Relaxed structures: amorphous SiO2/HfO2 with an oxide layer of 75% Nb and 25% Ce

Each slab has the added oxide between SiO2 below and HfO2 above. Learned potentials melted, quenched and relaxed it. DFT then relaxed only its middle, for up to 12 steps.

A slab (Ce2Hf24Nb6O115Si24), relaxed in r2SCAN:
171
Lattice="10.5 0 0 0 10.5 0 0 0 30" pbc="T T F"
O 6.755 5.609 5.484
O 3.919 6.022 5.475
O 9.316 6.219 5.492
O 10.026 8.776 5.491
O 8.464 3.611 5.659
O 1.366 6.71 5.657
O 8.96 0.891 5.873
Si 8.218 5.173 6.058
Si 10.4 7.28 6.059
O 2.693 2.35 6.171
O 5.055 3.831 6.225
Si 5.292 5.45 6.158
O 0.951 0.298 6.339
Si 9.948 10.167 6.341
Si 2.692 6.386 6.509
Si 8.991 2.382 6.578
Si 4.161 2.634 6.843
O 4.995 1.237 6.866
Si 1.38 1.749 6.937
O 0.071 2.704 6.85
O 3.12 7.67 7.403
O 5.401 6.365 7.525
O 5.299 9.043 7.477
O 2.547 5.173 7.602
O 8.339 5.241 7.677
O 10.437 7.407 7.689
O 9.418 9.768 7.839
O 8.08 2.36 7.932
Si 5.199 0.071 7.992
Si 4.609 7.704 8.06
O 3.86 3.095 8.365
O 1.715 1.569 8.5
O 6.625 0.3 8.699
Si 9.597 8.398 8.689
Si 3.162 4.442 8.93
O 3.906 0.121 8.97
O 8.208 7.57 8.958
Si 8.342 5.941 9.118
Si 7.815 1.327 9.184
O 4.271 5.355 9.6
Si 2.684 0.969 9.666
O 4.724 7.906 9.663
O 9.726 5.453 9.841
O 9.265 0.827 9.854
O 1.81 4.262 9.854
O 7.026 5.42 9.931
O 10.183 8.863 10.107
O 1.515 0.128 10.425
O 7.09 2.078 10.394
Si 5.564 5.214 10.578
Si 10.413 10.412 10.594
Si 0.611 5.083 10.657
O 3.356 1.934 10.795
O 1.313 6.531 10.948
O 5.337 3.764 11.179
Si 4.773 7.809 11.277
O 5.294 6.332 11.705
Si 4.293 2.724 11.867
O 3.289 8.106 11.855
O 5.898 8.763 11.932
Si 6.993 1.926 12
O 0.221 4.31 12.023
O 10.204 0.012 12.2
Si 1.947 7.27 12.227
O 7.574 0.46 12.441
O 5.434 1.761 12.514
O 7.999 2.994 12.606
O 3.397 3.552 12.905
O 0.87 8.261 12.887
O 2.327 6.154 13.331
Nb 7.103 9.393 13.281
Si 10.427 9.453 13.405
Hf 9.655 3.445 13.598
O 8.949 8.871 13.88
O 1.175 2.704 14.002
Nb 2.161 4.439 14.096
O 6.146 9.734 14.649
O 0.617 10.058 14.739
O 8.211 4.313 14.804
O 0.209 4.894 14.813
O 9.599 1.819 14.912
O 2.882 1.262 15.414
Nb 0.793 1.616 15.639
O 5.898 2.6 15.645
O 3.164 4.553 15.56
Si 6.867 3.926 15.702
O 5.88 5.189 15.713
O 3.754 7.445 15.767
Ce 2.782 9.153 16.173
Hf 9.549 4.986 16.51
O 8.955 6.793 16.504
Nb 4.34 1.749 16.554
Ce 9.625 8.864 16.557
O 1.138 7.78 16.678
O 0.654 3.107 16.776
Hf 4.416 5.885 16.829
O 4.541 0.01 17.042
O 1.065 0.197 17.1
O 7.788 3.858 17.062
O 8.241 10.212 17.146
O 3.216 2.618 17.732
O 5.548 7.387 17.747
O 2.734 5.466 18.099
O 0.132 5.254 18.41
O 5.694 1.968 18.469
O 2.547 8.925 18.492
O 5.376 5.011 18.592
Hf 1.636 3.648 18.719
O 10.46 8.82 18.748
Hf 7.111 0.291 18.848
O 8.228 1.964 18.754
O 7.947 5.514 18.841
Hf 1.566 7.127 18.831
O 0.642 1.808 18.999
Hf 6.999 3.621 19.029
Nb 6.718 6.99 19.117
O 7.518 8.719 19.091
Nb 1.453 10.454 19.073
O 2.955 0.66 19.823
O 3.118 3.558 20.147
Hf 4.509 1.847 20.22
O 2.908 6.795 20.235
Hf 9.583 1.946 20.277
Hf 4.143 5.312 20.265
Hf 9.508 5.396 20.286
O 8.494 0.151 20.365
Hf 9.27 8.752 20.388
O 5.825 0.349 20.526
O 8.415 3.652 20.523
O 0.457 3.743 20.582
O 5.678 6.798 20.628
O 0.357 7.044 20.556
O 5.714 3.539 20.695
O 8.323 7.022 20.71
O 0.463 10.415 20.711
O 9.815 1.824 22.349
O 4.564 1.818 22.351
O 4.568 5.319 22.352
O 9.818 5.325 22.35
O 4.57 8.824 22.354
O 9.821 8.817 22.352
O 1.839 1.818 22.545
O 7.089 1.82 22.548
O 1.843 5.319 22.547
O 7.093 5.32 22.546
O 1.848 8.818 22.545
O 7.095 8.817 22.547
Hf 0.728 0.067 22.832
Hf 5.976 0.068 22.836
Hf 0.725 3.569 22.832
Hf 5.975 3.57 22.835
Hf 0.727 7.07 22.836
Hf 5.979 7.069 22.836
Hf 3.31 1.817 23.934
Hf 8.56 1.819 23.933
Hf 3.31 5.316 23.935
Hf 8.562 5.319 23.935
Hf 3.314 8.818 23.937
Hf 8.564 8.818 23.936
O 4.605 0.07 24.309
O 9.854 0.071 24.3
O 4.602 3.568 24.304
O 9.852 3.571 24.301
O 4.605 7.066 24.305
O 9.856 7.069 24.307
O 2.163 0.067 24.361
O 7.414 0.068 24.362
O 2.161 3.567 24.361
O 7.412 3.571 24.362
O 2.164 7.069 24.365
O 7.415 7.069 24.364

A slab (Ce2Hf24Nb6O115Si24), relaxed in r2SCAN:
171
Lattice="10.5 0 0 0 10.5 0 0 0 30" pbc="T T F"
O 10.09 9.16 5.394
O 9.346 1.275 5.478
O 10.116 6.56 5.463
O 9.196 4.045 5.61
O 2.081 8.043 5.703
Si 0.441 7.893 5.975
O 7.469 5.895 6.144
Si 9.2 10.285 6.17
Si 9.087 5.543 6.255
O 4.703 9.292 6.294
O 7.614 9.796 6.266
Si 9.341 2.633 6.399
O 5.853 1.203 6.46
O 4.55 5.86 6.45
Si 3.198 8.731 6.776
Si 6.062 10.117 6.805
O 5.995 3.833 6.921
Si 6.083 5.442 6.917
O 0.166 2.857 7.301
Si 6.465 2.39 7.403
O 8.076 2.392 7.379
O 2.293 9.936 7.37
O 0.282 7.858 7.617
O 10.027 10.475 7.575
O 1.754 5.787 7.718
Si 3.392 6.002 7.652
O 9.614 5.577 7.832
O 3.493 7.612 7.928
Si 1.002 10.329 8.269
O 6.267 6.156 8.36
Si 0.398 6.431 8.427
O 6.15 9.936 8.422
O 3.85 4.76 8.621
Si 0.568 2.601 8.843
O 1.461 1.271 8.851
O 6.029 2.026 8.921
O 1.488 3.763 9.482
Si 6.328 0.56 9.552
O 0.808 9.445 9.611
O 9.701 2.467 9.668
O 7.887 0.406 9.939
Si 3.011 4.132 9.935
Si 6.715 6.215 9.932
O 0.318 6.485 10.02
O 8.244 6.717 10.124
O 3.646 2.722 10.467
O 6.608 4.678 10.544
Si 8.873 1.476 10.604
O 5.814 7.298 10.725
O 5.329 0.583 10.801
Si 9.574 6.837 11.044
O 2.958 5.246 11.107
Si 0.309 9.616 11.125
O 9.995 0.556 11.373
Si 4.454 1.769 11.498
O 7.965 2.47 11.483
O 9.839 8.381 11.491
Si 6.877 3.632 11.749
O 4.112 8.848 12.013
O 1.565 9.821 12.088
O 5.502 2.844 12.218
Si 5.303 7.744 12.222
O 9.454 5.839 12.293
O 3.556 0.928 12.551
Si 3.176 5.721 12.675
O 4.709 6.335 12.81
Si 3.064 9.846 12.755
O 7.34 4.433 13.081
O 2.197 6.884 13.188
O 6.442 8.313 13.202
O 9.782 3.466 13.454
Si 8.936 4.845 13.509
O 3.306 4.378 13.585
O 8.363 0.304 13.706
Ce 10.1 1.371 13.812
O 2.807 9.401 14.264
O 9.422 8.346 14.473
Ce 5.142 3.951 14.599
Hf 7.636 9.14 14.597
O 8.812 5.545 14.927
O 1.357 1.401 15.114
Nb 2.02 7.715 15.065
O 6.21 2.378 15.235
O 0.927 6.264 15.376
O 6.04 5.858 15.511
O 9.329 1.625 15.852
O 3.599 7.245 15.912
Hf 9.631 7.048 15.979
O 6.795 10.397 15.967
O 0.874 8.683 16.306
Nb 7.577 1.596 16.464
O 4.088 4.46 16.582
O 7.858 8.13 16.552
Nb 4.909 6.184 16.843
Nb 1.036 1.815 16.903
O 0.325 3.524 17.148
O 7.609 3.338 17.266
O 2.624 2.192 17.852
O 0.168 0.574 17.98
O 10.098 7.054 17.994
O 7.851 0.678 18.148
O 5.397 7.699 18.089
Hf 7.234 9.081 18.26
O 2.44 7.611 18.429
Hf 0.669 8.926 18.397
O 5.449 5.204 18.5
O 2.366 10.13 18.59
O 5.49 10.194 18.589
O 5.699 2.667 18.735
O 2.071 4.858 18.701
Hf 3.87 3.694 18.805
Nb 0.23 4.032 19.027
O 8.972 5.017 18.952
Hf 3.92 8.952 19.003
O 9.17 9.171 19.046
O 9.281 2.639 19.24
Nb 7.514 3.556 19.183
O 7.374 7.475 19.706
Hf 9.354 6.875 19.923
Hf 9.026 0.678 19.968
O 1.053 2.723 20.042
Hf 2.158 1.049 20.078
Hf 5.622 1.107 20.1
Hf 2.216 6.413 20.072
Hf 5.678 6.403 20.125
O 3.811 2.258 20.242
O 0.635 7.815 20.226
O 4.008 7.562 20.449
O 7.359 2.175 20.499
O 3.904 5.006 20.498
O 0.371 5.33 20.535
O 7.289 10.187 20.541
O 0.398 10.496 20.549
O 7.048 4.882 20.556
O 3.887 10.271 20.602
O 2.116 0.963 22.207
O 5.628 0.958 22.212
O 9.128 0.963 22.209
O 2.111 6.211 22.204
O 5.627 6.208 22.206
O 9.116 6.213 22.207
O 2.117 3.687 22.398
O 5.62 3.682 22.396
O 9.117 3.686 22.4
O 2.122 8.938 22.394
O 5.625 8.935 22.399
O 9.123 8.936 22.404
Hf 0.366 4.806 22.688
Hf 3.868 4.801 22.686
Hf 7.368 4.805 22.69
Hf 0.373 10.058 22.691
Hf 3.873 10.054 22.691
Hf 7.375 10.053 22.694
Hf 2.117 2.221 23.79
Hf 5.621 2.22 23.791
Hf 9.12 2.22 23.791
Hf 2.119 7.471 23.785
Hf 5.622 7.467 23.788
Hf 9.121 7.468 23.792
O 0.373 0.929 24.165
O 3.87 0.929 24.158
O 7.376 0.93 24.162
O 0.367 3.372 24.218
O 3.869 3.37 24.216
O 7.366 3.371 24.22
O 0.366 6.179 24.16
O 3.869 6.178 24.15
O 7.37 6.178 24.164
O 0.375 8.621 24.218
O 3.87 8.618 24.216
O 7.37 8.62 24.221

A slab (Ce2Hf24Nb6O115Si24), relaxed in r2SCAN:
171
Lattice="10.5 0 0 0 10.5 0 0 0 30" pbc="T T F"
O 8.869 8.301 5.427
O 10.175 5.834 5.548
O 0.759 0.532 5.684
O 0.396 3.266 5.73
O 6.502 7.397 5.674
O 6.655 10.052 5.677
O 6.299 2.237 5.813
O 8.28 4 5.828
O 0.887 8.255 5.989
Si 10.03 7.358 6.114
Si 7.415 8.677 6.071
Si 9.808 4.388 6.222
O 5.803 4.938 6.226
Si 6.811 3.659 6.42
Si 0.844 1.93 6.535
Si 6.358 0.833 6.658
Si 0.954 9.727 6.67
Si 6.037 6.415 6.869
O 2.39 1.992 7.098
O 2.43 9.941 7.338
O 4.859 0.7 7.374
O 4.779 7.23 7.511
O 7.738 0.859 7.557
O 10.222 1.77 7.734
O 9.678 7.114 7.678
O 7.6 8.695 7.713
O 10.159 9.803 7.692
Si 3.263 0.778 7.808
O 9.866 4.404 7.837
O 6.827 3.411 8.016
O 7.197 6.24 8.028
Si 9.21 0.554 8.204
Si 8.287 7.394 8.446
O 2.878 5.903 8.578
O 4.265 3.652 8.835
O 1.508 3.613 8.905
Si 3.914 7.117 8.854
Si 5.809 3.296 9.299
Si 10.463 4.013 9.287
Si 2.895 4.408 9.258
O 3.511 0.77 9.386
O 3.452 8.469 9.573
O 8.847 0.181 9.725
O 4.982 6.376 9.897
O 6.198 9.887 9.925
O 8.251 8.076 9.972
O 5.722 1.858 10.084
O 9.313 3.205 10.074
Si 4.939 0.449 10.181
O 6.515 4.202 10.413
Si 7.766 9.654 10.395
O 0.249 5.145 10.552
O 2.785 4.481 10.873
Si 3.547 8.782 11.198
Si 5.36 6.415 11.47
O 4.171 10.265 11.464
Ce 8.191 4.347 11.623
Si 1.421 4.748 11.684
O 2.016 8.495 11.675
O 4.58 7.785 11.922
O 6.917 6.286 11.959
O 7.854 10.125 11.973
O 4.702 5.243 12.423
O 0.891 3.428 12.463
O 1.71 5.986 12.674
O 9.43 1.757 12.863
Si 1.545 7.575 12.932
O 10.44 7.695 13.229
Si 8.456 0.471 13.251
O 7.146 3.917 13.34
Si 0.44 2.184 13.447
O 1.383 0.859 13.5
Nb 5.795 5.201 13.975
O 9.465 9.951 14.003
O 2.453 8.193 14.143
O 5.566 7.067 14.319
O 7.406 0.924 14.386
Si 9.629 8.426 14.442
O 0.402 2.804 14.94
O 8.316 7.716 15.013
Hf 1.892 10.123 14.984
O 4.474 4.982 15.216
O 3.548 0.618 15.457
O 0.242 8.553 15.635
O 7.115 5.247 15.667
Ce 4.099 7.144 15.767
O 2.207 6.076 16.087
O 5.53 2.546 16.177
O 8.73 2.929 16.201
O 0.993 0.666 16.334
Hf 7.315 1.555 16.291
O 9.776 6.206 16.581
Nb 7.859 6.581 16.569
Nb 3.88 1.939 16.743
Nb 10.353 2.157 16.716
Nb 0.896 7.083 16.847
O 2.524 8.666 16.769
O 2.514 3.2 16.94
O 6.144 7.629 16.872
O 6.126 10.491 17.091
O 9.073 0.65 17.198
O 8.209 8.126 18.123
Nb 6.293 9.047 18.222
O 3.658 0.766 18.302
O 7.266 2.599 18.441
O 7.545 5.654 18.398
O 1.173 5.813 18.44
O 0.614 8.249 18.428
O 0.281 2.814 18.482
O 4.449 3.159 18.54
O 4.301 5.706 18.534
O 4.419 8.624 18.595
Hf 2.654 4.42 18.677
Hf 2.515 9.507 18.663
O 0.83 0.159 18.838
Hf 9.514 9.711 18.832
Hf 6.106 4.245 19
O 7.606 10.226 19.168
O 6.247 8.048 20.034
Hf 7.439 1.506 20.103
Hf 0.881 1.686 20.089
Hf 4.22 1.781 20.135
O 2.457 3.005 20.112
Hf 0.76 6.925 20.14
Hf 7.964 6.912 20.056
Hf 4.351 7.064 20.081
O 2.522 8.15 20.16
O 9.467 0.811 20.447
O 9.53 8.281 20.35
O 5.744 0.449 20.538
O 2.577 0.459 20.585
O 5.976 2.982 20.567
O 6.041 5.626 20.567
O 2.549 5.653 20.561
O 9.58 5.701 20.572
O 0.744 1.611 22.217
O 4.247 1.606 22.216
O 7.752 1.61 22.221
O 0.748 6.861 22.229
O 4.249 6.856 22.226
O 7.755 6.859 22.225
O 0.751 4.334 22.425
O 4.247 4.33 22.415
O 7.752 4.333 22.42
O 0.751 9.581 22.417
O 4.252 9.579 22.411
O 7.756 9.582 22.414
Hf 2.502 0.196 22.697
Hf 6.003 0.197 22.7
Hf 9.503 0.201 22.703
Hf 2.5 5.448 22.712
Hf 6 5.447 22.706
Hf 9.502 5.45 22.713
Hf 0.749 2.859 23.807
Hf 4.248 2.859 23.802
Hf 7.75 2.861 23.807
Hf 0.752 8.115 23.812
Hf 4.253 8.113 23.806
Hf 7.754 8.113 23.807
O 2.497 1.565 24.168
O 5.999 1.566 24.173
O 9.499 1.568 24.177
O 2.501 4.007 24.239
O 5.996 4.007 24.23
O 9.499 4.01 24.239
O 2.502 6.82 24.183
O 6.005 6.817 24.177
O 9.501 6.82 24.187
O 2.505 9.262 24.23
O 6.003 9.259 24.228
O 9.503 9.264 24.235

A slab (Ce2Hf24Nb6O115Si24), relaxed in r2SCAN:
171
Lattice="10.5 0 0 0 10.5 0 0 0 30" pbc="T T F"
O 4.819 0.511 5.497
O 5.513 8.206 5.649
O 2.461 5.691 5.66
O 10.147 10.12 5.737
O 2.208 0.648 5.825
O 5.112 5.533 5.838
O 7.657 6.452 5.802
O 1.726 8.403 5.764
O 7.354 10.024 5.765
O 3.628 3.132 5.851
O 10.402 6.494 6.031
Si 5.764 9.775 6.092
Si 3.611 1.467 6.173
Si 6.106 6.777 6.241
Si 1.202 9.896 6.244
Si 3.704 4.766 6.263
Si 1.471 6.856 6.298
Si 8.765 9.824 6.582
Si 8.962 6.721 6.773
O 8.879 8.307 7.178
O 5.441 9.821 7.699
O 8.666 0.412 7.771
O 3.866 1.414 7.774
O 6.324 6.992 7.846
O 1.096 9.805 7.848
O 8.414 3.063 7.919
O 3.632 4.993 7.884
O 1.766 6.825 7.907
O 8.94 5.704 8.052
Si 5.03 0.634 8.591
O 6.371 1.542 8.641
Si 7.987 1.631 8.568
Si 3.048 6.274 8.729
Si 8.961 4.293 8.849
O 4.09 7.516 8.927
O 1.407 1.646 9.235
O 0.04 3.918 9.21
Si 1.152 0.022 9.297
Si 5.66 7.205 9.286
O 4.643 0.318 10.109
O 8.312 1.463 10.138
O 6.069 5.847 10.058
O 10.278 10.278 10.101
Si 0.844 2.869 10.171
O 8.07 4.255 10.173
O 2.504 6 10.205
O 2.282 9.817 10.21
O 6.102 8.299 10.399
Si 9.509 0.874 11.012
O 1.937 3.689 11.025
Si 7.053 5.089 11.099
Si 3.526 10.249 11.118
O 10.454 2.15 11.321
Si 1.874 5.25 11.48
O 0.32 5.692 11.789
O 9.415 8.041 11.927
Si 5.575 8.228 11.948
O 4.07 8.947 11.945
O 5.974 4.27 11.972
O 8.096 5.85 12.105
O 3.161 0.86 12.232
O 9.097 0.188 12.402
Si 9.553 6.508 12.4
O 5.231 6.797 12.632
O 2.819 5.585 12.751
O 6.602 9.121 12.804
O 1.105 8.528 13.211
O 3.972 3.163 13.273
Nb 4.793 4.903 13.35
Nb 9.819 9.252 13.4
Si 3.78 1.594 13.544
O 5.233 0.97 13.943
O 9.762 6.72 14.034
Ce 2.865 7.672 14.092
O 0.245 0.064 14.545
O 6.159 4.747 14.548
Nb 6.167 9.921 14.53
O 8.423 9.081 14.721
O 2.73 1.209 14.776
O 4.849 8.821 14.857
O 4.005 6.08 15.089
Si 1.617 0.093 15.364
O 1.447 6.156 15.505
Si 10.331 6.253 15.523
O 2.263 9.144 15.539
O 3.392 3.558 15.709
O 9.422 4.958 15.851
Ce 7.355 5.279 16.263
O 6.838 10.285 16.274
O 9.941 7.439 16.611
Hf 2.997 5.26 16.695
O 1.371 0.85 16.795
O 6.984 7.414 16.781
Hf 8.296 8.911 16.786
Nb 2.919 2.25 16.93
O 6.247 3.761 17.187
O 1.335 3.93 17.188
O 4.35 1.194 17.253
O 3.67 3.697 18.2
O 4.68 5.91 18.234
O 7.545 1.524 18.343
O 2.117 6.285 18.281
O 9.739 9.378 18.258
O 4.693 9.149 18.494
Hf 5.834 0.484 18.61
O 10.04 2.23 18.565
O 7.201 5.662 18.641
O 1.779 9.178 18.582
O 7.208 9.199 18.573
O 10.136 5.541 18.694
Hf 0.514 7.542 18.672
O 2.035 2.024 18.821
Hf 5.856 7.565 18.828
Hf 0.645 0.419 18.885
Nb 0.531 3.801 18.889
Nb 5.71 4.208 18.932
O 5.416 2.37 19.386
Hf 8.381 2.071 20.008
Hf 3.138 5.906 20.047
Hf 3.209 9.258 20.04
O 4.23 0.49 20.134
Hf 8.569 5.639 20.144
O 9.543 7.526 20.097
Hf 3.516 2.422 20.166
Hf 8.444 9.282 20.161
O 9.606 0.438 20.311
O 9.531 3.85 20.346
O 4.335 7.473 20.307
O 1.77 4.08 20.391
O 7.054 3.982 20.456
O 4.391 4.335 20.492
O 1.697 7.412 20.512
O 7.026 7.492 20.526
O 1.704 0.271 20.58
O 7.001 0.386 20.562
O 2.894 2.212 22.179
O 8.147 2.212 22.197
O 2.89 5.71 22.178
O 8.142 5.716 22.196
O 2.896 9.225 22.18
O 8.151 9.222 22.197
O 0.365 2.212 22.384
O 5.621 2.214 22.389
O 0.362 5.711 22.38
O 5.617 5.716 22.383
O 0.368 9.214 22.385
O 5.622 9.217 22.388
Hf 1.482 0.464 22.666
Hf 6.737 0.465 22.683
Hf 1.478 3.962 22.663
Hf 6.732 3.965 22.679
Hf 1.477 7.463 22.662
Hf 6.732 7.465 22.68
Hf 4.142 2.213 23.77
Hf 9.399 2.21 23.78
Hf 4.14 5.713 23.767
Hf 9.396 5.71 23.779
Hf 4.144 9.217 23.768
Hf 9.401 9.212 23.78
O 2.851 0.469 24.141
O 2.847 3.965 24.136
O 2.848 7.466 24.131
O 0.048 0.461 24.2
O 5.291 0.464 24.202
O 8.105 0.464 24.159
O 0.044 3.961 24.198
O 5.287 3.967 24.197
O 8.101 3.963 24.153
O 0.044 7.458 24.195
O 5.287 7.464 24.199
O 8.102 7.465 24.153

A slab (Ce2Hf24Nb6O115Si24), relaxed in r2SCAN:
171
Lattice="10.5 0 0 0 10.5 0 0 0 30" pbc="T T F"
O 3.032 5.545 5.395
O 1.016 7.548 5.429
O 3.666 2.724 5.472
O 10.329 9.98 5.62
O 8.821 7.913 5.696
O 6.169 8.656 5.82
O 4.324 0.111 5.856
O 1.853 0.997 6.003
O 9.912 2.078 6.116
O 6.963 6.157 6.06
Si 2.386 6.914 6.077
O 3.54 8.05 6.058
Si 10.304 8.427 6.098
Si 3.625 4.202 6.161
Si 3.38 1.358 6.323
Si 0.332 0.782 6.439
Si 7.364 7.682 6.364
Si 4.714 9.126 6.401
O 7.902 3.769 6.548
O 5.187 4.408 6.529
O 10.488 4.592 6.84
Si 6.7 4.818 6.906
Si 9.413 3.357 6.984
O 2.556 3.998 7.385
O 1.871 6.428 7.561
O 10.494 8.426 7.729
Si 1.29 4.928 7.797
O 3.558 1.579 7.93
O 0.295 0.471 8.042
O 7.48 7.823 7.963
O 4.841 9.188 8.002
O 9.469 2.91 8.544
O 6.757 5.049 8.517
Si 10.331 9.633 8.818
O 4.723 3.605 9.145
O 8.746 9.886 9.08
Si 4.272 2.053 9.298
O 0.879 4.469 9.324
Si 7.761 8.624 9.311
Si 5.116 9.828 9.437
O 5.44 0.922 9.451
Si 5.842 4.645 9.79
Si 10.292 3.364 9.87
O 6.421 9.118 10.045
O 0.63 9.178 10.118
O 3.821 9.41 10.289
O 8.495 7.676 10.367
O 3.378 1.885 10.65
O 5.473 6.011 10.624
O 0.393 2.142 10.796
O 6.609 3.728 10.852
O 9.213 4.003 10.879
Si 7.94 3.437 11.695
Si 0.739 8.918 11.719
Si 3.653 9.033 11.853
O 7.751 1.824 11.978
Si 8.51 8.008 11.96
Si 5.731 6.67 12.136
O 2.202 8.342 12.072
Si 3.529 1.567 12.238
O 10.116 7.862 12.244
Si 0.528 1.531 12.315
O 4.813 8.008 12.291
O 0.639 10.419 12.315
O 7.289 7.09 12.489
O 8.254 9.553 12.487
O 3.699 10.489 12.59
O 2.041 2.074 12.862
O 4.645 2.408 12.994
O 7.942 4.237 13.086
O 5.293 5.579 13.237
O 9.87 1.838 13.407
Nb 7.992 0.66 13.475
Ce 5.791 3.798 14.227
O 6.413 0.207 14.332
O 0.596 3.919 14.363
O 7.49 2.384 14.702
O 0.187 8.601 14.733
Hf 9.066 3.929 14.881
Nb 2.033 2.978 14.987
O 3.643 4.077 14.97
O 9.716 5.847 15.306
O 8.693 0.244 15.36
O 1.653 1.236 15.463
O 7.321 5.056 15.509
O 1.952 6.278 15.866
Nb 0.267 7.199 15.906
Nb 6.85 0.75 16.227
Ce 0.183 10.292 16.233
O 9.261 2.967 16.576
O 5.887 7.265 16.567
O 5.738 2.19 16.683
Hf 3.338 5.227 16.699
Si 6.681 5.871 16.739
O 2.02 3.538 16.814
O 9.269 8.285 16.841
O 1.594 8.765 16.776
O 5.863 9.949 16.977
O 5.397 4.85 17.083
O 7.895 0.959 17.99
O 7.722 6.148 17.997
O 3.569 6.885 18.117
Hf 5.364 8.285 18.213
O 0.49 1.573 18.321
O 0.304 6.869 18.273
O 3.553 1.827 18.45
Hf 9.081 2.823 18.515
Hf 5.299 3.054 18.471
O 3.685 9.441 18.489
O 0.315 4.073 18.615
O 3.511 4.299 18.584
O 0.116 9.436 18.616
O 7.24 3.668 18.655
Nb 9.088 8.115 18.733
Hf 1.987 8.247 18.695
O 7.334 8.848 18.71
Nb 1.919 2.879 18.911
O 5.617 6.774 19.708
Hf 7.324 0.198 19.796
O 5.676 1.499 19.772
Hf 3.852 0.353 19.921
Hf 7.296 5.352 19.879
Hf 0.27 5.572 19.946
Hf 0.231 0.38 20.028
Hf 3.856 5.767 19.982
O 9.007 1.48 20.148
O 9.005 6.755 20.109
O 2.032 6.739 20.178
O 1.987 1.569 20.33
O 5.44 4.296 20.343
O 5.492 9.553 20.329
O 1.97 4.179 20.437
O 9.026 4.244 20.366
O 9.028 9.45 20.403
O 1.995 9.522 20.376
O 3.765 0.149 22.048
O 3.764 5.394 22.05
O 0.258 0.147 22.053
O 7.268 0.143 22.057
O 0.255 5.394 22.054
O 7.26 5.393 22.053
O 0.259 2.87 22.242
O 3.762 2.872 22.243
O 7.259 2.865 22.243
O 0.263 8.122 22.245
O 3.767 8.124 22.233
O 7.269 8.119 22.245
Hf 2.009 3.99 22.535
Hf 5.513 3.99 22.537
Hf 9.008 3.989 22.535
Hf 2.016 9.241 22.531
Hf 5.519 9.242 22.532
Hf 9.016 9.242 22.543
Hf 0.261 1.405 23.634
Hf 3.763 1.407 23.632
Hf 7.261 1.405 23.638
Hf 0.26 6.656 23.634
Hf 3.763 6.659 23.627
Hf 7.262 6.654 23.635
O 2.017 0.117 23.999
O 5.513 0.118 24.001
O 9.016 0.116 24.014
O 2.011 5.369 24
O 5.513 5.368 24.006
O 9.01 5.365 24.006
O 2.01 2.558 24.062
O 5.511 2.559 24.067
O 9.009 2.557 24.063
O 2.016 7.808 24.056
O 5.511 7.809 24.057
O 9.013 7.807 24.07
